Relaxed structures from a DFT study of ZnMe2 adsorbed on hydroxylated β-Ga2O3(010), with 5.8 terminal OH and 5.8 bridging OH per nm²

They can include metastable forms and reference structures, such as a clean host or a free molecule. Learned potentials proposed many of the starting structures, and made any amorphous part.

A slab (C2Ga48H38O88Zn), relaxed in r2SCAN+rVV10 with the first 64 atoms held:
177
Lattice="11.595 0 0 -2.9132 11.8541 0 0 0 33" pbc="T T F"
H 0.086 2.013 5
H 5.877 2.017 5.003
H 3.481 5.823 5.08
H 9.279 5.826 5.08
H 0.776 6.104 5.14
H 6.575 6.106 5.142
H 3.143 9.469 5.338
H 8.938 9.467 5.337
O 2.661 6.245 5.365
O 8.458 6.245 5.366
O -0.102 5.953 5.536
O 5.697 5.956 5.538
O 2.764 10.25 5.752
O 8.56 10.249 5.751
O -0.211 1.915 5.909
O 5.583 1.913 5.912
H -0.789 7.461 6.334
H 5.008 7.463 6.335
H 4.661 0.448 6.402
H 10.461 0.448 6.402
H -1.98 11.414 6.382
H 3.818 11.414 6.382
H 4.384 3.201 6.571
H 10.173 3.206 6.567
Ga 0.117 4.928 7.009
Ga 5.914 4.929 7.009
Ga 2.827 6.977 6.999
Ga 8.624 6.977 7
O 1.466 0.061 7.066
O 7.263 0.061 7.067
O -1.32 7.886 7.054
O 4.476 7.888 7.054
O 1.3 11.826 7.138
O 7.098 11.827 7.137
O 1.547 3.789 7.156
O 7.344 3.789 7.156
O 4.306 3.982 7.152
O 10.102 3.982 7.155
O 1.374 8.075 7.207
O 7.172 8.075 7.207
Ga 1.709 9.922 7.244
Ga 7.506 9.922 7.244
Ga 1.116 1.959 7.26
Ga 6.912 1.959 7.261
Ga 2.921 4.041 8.534
Ga 8.717 4.042 8.535
Ga 4.236 1.048 8.644
Ga 10.034 1.049 8.644
O 2.686 2.036 8.598
O 8.483 2.036 8.598
O 0.06 5.902 8.586
O 5.857 5.903 8.587
O 2.857 5.961 8.554
O 8.654 5.961 8.554
Ga -0.029 7.827 8.558
Ga 5.768 7.827 8.558
O 0.17 9.835 8.603
O 5.967 9.835 8.604
Ga -1.381 10.825 8.586
Ga 4.416 10.825 8.587
O 2.834 9.941 8.747
O 8.632 9.941 8.747
O 0.025 1.931 8.768
O 5.823 1.93 8.769
O -1.282 7.875 10.044
O 1.537 3.857 10.141
O 7.333 3.856 10.133
O 4.133 3.985 10.071
O 9.931 3.983 10.076
Ga -0.048 4.836 10.076
Ga 5.752 4.835 10.067
Ga 2.906 6.986 10.081
Ga 8.699 7.01 10.062
O 4.508 7.879 10.056
O 1.338 7.997 10.128
O 7.125 8.008 10.133
O -1.403 11.817 10.15
O 4.396 11.828 10.148
O 4.286 0.046 10.185
O 10.069 0.049 10.187
Ga 1.327 1.876 10.219
Ga 7.122 1.887 10.222
Ga 1.558 9.987 10.205
Ga 7.345 9.99 10.205
O 2.754 2.053 11.633
Ga 2.952 4.043 11.602
Ga 8.765 4.062 11.618
O 0.045 5.871 11.596
O 5.813 5.885 11.582
O 2.841 5.975 11.62
O 8.61 5.981 11.583
Ga -0.083 7.794 11.551
Ga 5.685 7.809 11.572
O 0.119 9.794 11.62
O 5.903 9.797 11.643
Ga 4.339 1.078 11.72
Ga 10.14 1.083 11.717
O 0.153 1.951 11.739
O 5.95 1.954 11.748
O 8.561 2.073 11.662
O 2.748 9.892 11.718
O 8.517 9.931 11.723
Ga -1.459 10.786 11.684
Ga 4.334 10.81 11.687
O -1.339 7.878 13.015
O 4.192 3.947 13.086
O 9.962 4.095 13.132
Ga 5.779 4.813 13.064
Ga 0.018 4.854 13.127
Ga 8.687 6.986 13.103
O 4.508 7.827 13.138
O 1.296 7.952 13.13
O 7.129 7.97 13.113
O 4.317 0.004 13.211
O 10.072 0.054 13.238
Ga 1.393 1.857 13.247
Ga 7.211 1.908 13.239
O 1.589 3.881 13.23
O 7.383 3.931 13.164
Ga 2.877 7.003 13.151
Ga 1.476 9.952 13.191
Ga 7.269 10.008 13.206
O -1.453 11.79 13.23
O 4.376 11.823 13.226
O 2.791 2.013 14.53
Ga 5.84 7.819 14.517
Ga -0.183 7.859 14.508
O 8.551 2.153 14.628
Ga 3.077 3.92 14.636
O 5.685 5.862 14.598
O 0.155 5.96 14.612
O 0.097 9.714 14.562
O 5.862 9.715 14.582
O 5.873 1.949 14.734
O 0.021 1.959 14.666
Ga 8.811 4.056 14.715
O 2.886 6.001 14.694
O 8.688 6.118 14.747
O 2.78 9.818 14.711
O 8.547 9.906 14.727
Ga 4.249 0.978 14.79
Ga 9.993 1.054 14.804
Ga -1.375 10.787 14.783
Ga 4.393 10.778 14.756
H 3.748 6.13 15.115
H -0.09 2.781 15.186
H 6.246 5.376 15.258
H -0.307 5.485 15.345
H 9.374 6.62 15.304
H 6.439 1.563 15.435
H 2.228 10.201 15.43
H 8.019 10.344 15.438
O 10.34 4.076 15.862
O -1.205 7.578 16.038
O 7.368 4.465 16.063
O 6.425 7.578 16.3
O 1.55 11.806 16.271
O 4.378 11.778 16.277
O 7.253 11.836 16.255
O -1.208 11.456 16.445
H 6.995 3.709 16.529
C 3.557 3.978 16.547
H -1.541 8.367 16.474
H 0.947 0.136 16.706
H 6.561 8.429 16.731
H 0.666 11.647 16.651
H 3.516 11.684 16.713
H 6.38 11.724 16.664
H 10.132 4.084 16.801
H 4.241 4.792 16.794
H 3.996 3.032 16.869
Zn 7.739 6.207 16.995
H 2.642 4.132 17.124
H 9.75 6.159 18.532
C 8.711 6.472 18.648
H 8.716 7.524 18.94
H 8.265 5.9 19.463

A slab (C2Ga48H38O88Zn), relaxed in r2SCAN+rVV10 with the first 64 atoms held:
177
Lattice="11.595 0 0 -2.9132 11.8541 0 0 0 33" pbc="T T F"
H 0.086 2.013 5
H 5.877 2.017 5.003
H 3.481 5.823 5.08
H 9.279 5.826 5.08
H 0.776 6.104 5.14
H 6.575 6.106 5.142
H 3.143 9.469 5.338
H 8.938 9.467 5.337
O 2.661 6.245 5.365
O 8.458 6.245 5.366
O -0.102 5.953 5.536
O 5.697 5.956 5.538
O 2.764 10.25 5.752
O 8.56 10.249 5.751
O -0.211 1.915 5.909
O 5.583 1.913 5.912
H -0.789 7.461 6.334
H 5.008 7.463 6.335
H 4.661 0.448 6.402
H 10.461 0.448 6.402
H -1.98 11.414 6.382
H 3.818 11.414 6.382
H 4.384 3.201 6.571
H 10.173 3.206 6.567
Ga 0.117 4.928 7.009
Ga 5.914 4.929 7.009
Ga 2.827 6.977 6.999
Ga 8.624 6.977 7
O 1.466 0.061 7.066
O 7.263 0.061 7.067
O -1.32 7.886 7.054
O 4.476 7.888 7.054
O 1.3 11.826 7.138
O 7.098 11.827 7.137
O 1.547 3.789 7.156
O 7.344 3.789 7.156
O 4.306 3.982 7.152
O 10.102 3.982 7.155
O 1.374 8.075 7.207
O 7.172 8.075 7.207
Ga 1.709 9.922 7.244
Ga 7.506 9.922 7.244
Ga 1.116 1.959 7.26
Ga 6.912 1.959 7.261
Ga 2.921 4.041 8.534
Ga 8.717 4.042 8.535
Ga 4.236 1.048 8.644
Ga 10.034 1.049 8.644
O 2.686 2.036 8.598
O 8.483 2.036 8.598
O 0.06 5.902 8.586
O 5.857 5.903 8.587
O 2.857 5.961 8.554
O 8.654 5.961 8.554
Ga -0.029 7.827 8.558
Ga 5.768 7.827 8.558
O 0.17 9.835 8.603
O 5.967 9.835 8.604
Ga -1.381 10.825 8.586
Ga 4.416 10.825 8.587
O 2.834 9.941 8.747
O 8.632 9.941 8.747
O 0.025 1.931 8.768
O 5.823 1.93 8.769
O -1.284 7.87 10.046
O 4.507 7.885 10.045
O 1.535 3.856 10.138
O 7.339 3.853 10.129
O 4.143 3.982 10.058
O 9.926 3.994 10.096
Ga -0.053 4.842 10.08
Ga 5.766 4.833 10.068
Ga 2.903 7.01 10.056
Ga 8.7 6.996 10.072
O 1.329 8.008 10.135
O 7.13 8.005 10.126
O 4.394 11.823 10.149
O 4.272 0.048 10.188
O 10.079 0.044 10.181
Ga 1.322 1.879 10.223
Ga 7.13 1.887 10.22
Ga 1.549 9.992 10.207
Ga 7.347 9.988 10.204
O -1.4 11.825 10.153
O 8.579 2.059 11.642
Ga 2.964 4.058 11.562
O 0.031 5.877 11.606
O 5.819 5.89 11.574
O 2.801 5.973 11.576
O 8.606 5.981 11.601
Ga -0.11 7.806 11.566
Ga 5.699 7.804 11.554
O 0.105 9.805 11.635
O 5.894 9.789 11.627
Ga 4.35 1.076 11.722
Ga 10.15 1.069 11.718
O 5.96 1.937 11.745
O 0.16 1.951 11.745
O 2.772 2.079 11.669
Ga 8.764 4.058 11.663
O 2.724 9.914 11.728
O 8.529 9.911 11.716
Ga -1.47 10.804 11.695
Ga 4.33 10.804 11.688
O -1.376 7.87 13.027
O 7.391 3.888 13.138
O 4.215 4.093 13.062
Ga -0.025 4.853 13.125
Ga 5.861 4.857 13.092
Ga 2.818 7.012 13.083
Ga 8.634 6.985 13.13
O 4.43 7.811 13.056
O 1.251 7.964 13.146
O 7.069 7.973 13.126
O 4.299 0.038 13.243
Ga 7.256 1.899 13.226
O 1.569 3.893 13.221
O 9.944 4.091 13.2
Ga 1.456 9.972 13.205
Ga 7.272 9.955 13.203
O -1.418 11.82 13.242
O 4.367 11.812 13.231
O 7.196 11.852 13.206
Ga 1.401 1.879 13.265
Ga 3.103 3.977 14.528
Ga -0.284 7.899 14.54
Ga 5.59 7.857 14.511
O 2.834 2.128 14.612
O 8.631 2.053 14.556
O 5.94 5.946 14.609
O 0.18 5.982 14.642
O 0.083 9.734 14.582
O 5.866 9.71 14.568
O 0.064 1.911 14.674
O 5.863 2.025 14.662
O 2.703 5.977 14.657
O 8.619 6.086 14.738
O 2.779 9.832 14.692
O 8.572 9.884 14.718
Ga 4.279 1.021 14.811
Ga 10.051 0.964 14.786
H 1.705 5.985 14.82
Ga -1.386 10.815 14.8
Ga 4.404 10.799 14.775
Ga 8.866 3.966 14.902
H 6.831 5.836 15.005
H -0.089 2.756 15.17
H -0.296 5.407 15.341
H 9.15 6.6 15.407
H 2.246 10.161 15.444
H 8.032 10.28 15.445
H 6.375 2.049 15.483
O -0.962 4.068 15.808
O -1.241 7.595 16.087
O 3.828 4.342 16.213
O 4.808 7.627 16.206
O 4.499 0.046 16.315
H 6.617 4.087 16.293
O 7.328 11.784 16.261
O -1.191 11.525 16.439
O 4.476 11.537 16.416
C 7.685 4.016 16.511
H -1.502 8.39 16.562
H 0.921 0.127 16.726
Zn 3.403 6.287 16.703
H 4.673 8.453 16.683
H 0.703 11.723 16.689
H 6.46 11.651 16.675
H 10.518 4.057 16.763
H 3.584 11.716 16.75
H 3.763 3.639 16.866
H 7.853 3.095 17.078
H 7.938 4.862 17.157
H 1.064 6.781 17.596
C 2.061 6.723 18.043
H 2.261 7.687 18.517
H 2.025 5.968 18.831
